Relaxed crystal structures

Si3P4 (P-43m), relaxed in r2SCANh:
{"group": "P-43m", "cell": {"a": 5.08}, "sites": [["Si", "3c", 0, 0.5, 0.5], ["P", "4e", 0.2285, 0.2285, 0.2285]]}

HgP (R-3m), relaxed in r2SCANh:
{"group": "R-3m", "cell": {"a": 3.292, "c": 31.267}, "sites": [["Hg", "6c", 0, 0, 0.1191], ["P", "6c", 0, 0, 0.3139]]}

HgP2 (P63/mmc), relaxed in r2SCANh:
{"group": "P6_3/mmc", "cell": {"a": 3.275, "c": 15.291}, "sites": [["Hg", "2b", 0, 0, 0.25], ["P", "4f", "1/3", "2/3", 0.0398]]}

GeSi (F-43m), relaxed in r2SCANh:
{"group": "F-43m", "cell": {"a": 5.535}, "sites": [["Ge", "4a", 0, 0, 0], ["Si", "4c", 0.25, 0.25, 0.25]]}

Ge3P4 (P-43m), relaxed in r2SCANh:
{"group": "P-43m", "cell": {"a": 5.222}, "sites": [["Ge", "3c", 0, 0.5, 0.5], ["P", "4e", 0.2243, 0.2243, 0.2243]]}

GeSi7 (P-43m), relaxed in r2SCANh:
{"group": "P-43m", "cell": {"a": 5.461}, "sites": [["Ge", "1a", 0, 0, 0], ["Si", "3c", 0, 0.5, 0.5], ["Si", "4e", 0.2524, 0.2524, 0.2524]]}
